Relaxed crystal structures

Pb2BiTe4 (R-3m), relaxed in r2SCAN+rVV10:
{"group": "R-3m", "cell": {"a": 4.405, "c": 43.249}, "sites": [["Bi", "3a", 0, 0, 0], ["Pb", "6c", 0, 0, 0.4304], ["Te", "6c", 0, 0, 0.2908], ["Te", "6c", 0, 0, 0.1353]]}

PbBi3Te6 (R-3m), relaxed in r2SCAN+rVV10:
{"group": "R-3m", "cell": {"a": 8.758, "c": 31.1}, "sites": [["Pb", "6c", 0, 0, 0.3985], ["Bi", "18h", 0.5008, 0.4992, 0.3999], ["Te", "3a", 0, 0, 0], ["Te", "9e", 0.5, 0, 0], ["Te", "6c", 0, 0, 0.2114], ["Te", "18h", 0.5025, 0.4975, 0.2114]]}

Pt6CuPb (Fm-3m), relaxed in r2SCAN+rVV10:
{"group": "Fm-3m", "cell": {"a": 7.94}, "sites": [["Pb", "4a", 0, 0, 0], ["Cu", "4b", 0.5, 0.5, 0.5], ["Pt", "24d", 0, 0.25, 0.25]]}

Pb2Bi2Te5 (P-3m1), relaxed in r2SCAN+rVV10:
{"group": "P-3m1", "cell": {"a": 4.455, "c": 18.444}, "sites": [["Te", "1a", 0, 0, 0], ["Bi", "2d", "1/3", "2/3", 0.1081], ["Te", "2d", "2/3", "1/3", 0.1995], ["Pb", "2c", 0, 0, 0.3367], ["Te", "2d", "1/3", "2/3", 0.4227]]}

CaPbBi2Te5 (P3m1), relaxed in r2SCAN:
{"group": "P3m1", "cell": {"a": 4.551, "c": 17.882}, "sites": [["Te", "1a", 0, 0, 0], ["Bi", "1b", "1/3", "2/3", 0.1028], ["Te", "1c", "2/3", "1/3", 0.2009], ["Ca", "1a", 0, 0, 0.3296], ["Te", "1b", "1/3", "2/3", 0.4083], ["Te", "1c", "2/3", "1/3", 0.5659], ["Pb", "1a", 0, 0, 0.6515], ["Te", "1b", "1/3", "2/3", 0.794], ["Bi", "1c", "2/3", "1/3", 0.8836]]}

Ca3Pb3Bi6Te16 (R-3m), relaxed in r2SCAN+rVV10:
{"group": "R-3m", "cell": {"a": 8.885, "c": 41.891}, "sites": [["Ca", "3a", 0, 0, 0], ["Pb", "9e", 0.5, 0, 0], ["Ca", "6c", 0, 0, 0.4216], ["Bi", "18h", 0.4979, 0.5021, 0.4294], ["Te", "6c", 0, 0, 0.2869], ["Te", "18h", 0.5022, 0.4978, 0.288], ["Te", "6c", 0, 0, 0.1348], ["Te", "18h", 0.4988, 0.5012, 0.1341]]}

Sr3Pb3Bi6Te16 (R-3m), relaxed in r2SCAN+rVV10:
{"group": "R-3m", "cell": {"a": 9.028, "c": 41.906}, "sites": [["Sr", "3a", 0, 0, 0], ["Pb", "9e", 0.5, 0, 0], ["Sr", "6c", 0, 0, 0.4255], ["Bi", "18h", 0.496, 0.504, 0.429], ["Te", "6c", 0, 0, 0.2872], ["Te", "18h", 0.5, 0.5, 0.2873], ["Te", "6c", 0, 0, 0.133], ["Te", "18h", 0.5085, 0.4915, 0.1358]]}

Ca5Pb6Bi4Te18 (C2/m), relaxed in r2SCAN+rVV10:
{"group": "C2/m", "cell": {"a": 7.756, "b": 13.419, "c": 21.766, "beta": 96.41}, "sites": [["Ca", "2a", 0, 0, 0], ["Ca", "4g", 0, 0.3337, 0], ["Te", "4i", 0.3597, 0, 0.0849], ["Te", "8j", 0.3596, 0.3334, 0.0842], ["Pb", "4i", 0.7225, 0, 0.1768], ["Pb", "8j", 0.7218, 0.3331, 0.1767], ["Te", "4i", 0.0828, 0, 0.2636], ["Te", "8j", 0.0825, 0.3332, 0.2636], ["Ca", "4i", 0.4437, 0, 0.3484], ["Bi", "8j", 0.4473, 0.3335, 0.3635], ["Te", "4i", 0.8032, 0, 0.4347], ["Te", "8j", 0.8026, 0.3339, 0.4336]]}

Ca3Pb3Bi6Te16 (R-3m), relaxed in r2SCAN:
{"group": "R-3m", "cell": {"a": 8.95, "c": 42.378}, "sites": [["Ca", "3a", 0, 0, 0], ["Pb", "9e", 0.5, 0, 0], ["Ca", "6c", 0, 0, 0.4211], ["Bi", "18h", 0.4976, 0.5024, 0.4288], ["Te", "6c", 0, 0, 0.2872], ["Te", "18h", 0.5019, 0.4981, 0.2884], ["Te", "6c", 0, 0, 0.1336], ["Te", "18h", 0.4997, 0.5003, 0.1328]]}

Ca3Pb3Bi6Te16 (C2/m), relaxed in r2SCAN+rVV10:
{"group": "C2/m", "cell": {"a": 15.641, "b": 8.929, "c": 14.075, "beta": 99.35}, "sites": [["Ca", "2a", 0, 0, 0], ["Pb", "2b", 0, 0.5, 0], ["Pb", "4e", 0.25, 0.25, 0], ["Te", "4i", 0.8581, 0, 0.1355], ["Te", "4i", 0.3533, 0, 0.1388], ["Te", "8j", 0.602, 0.2509, 0.1373], ["Ca", "4i", 0.71, 0, 0.2591], ["Bi", "4i", 0.2075, 0, 0.2828], ["Bi", "8j", 0.4487, 0.2542, 0.287], ["Te", "4i", 0.5413, 0, 0.42], ["Te", "4i", 0.0587, 0, 0.4011], ["Te", "8j", 0.3038, 0.2552, 0.3983]]}
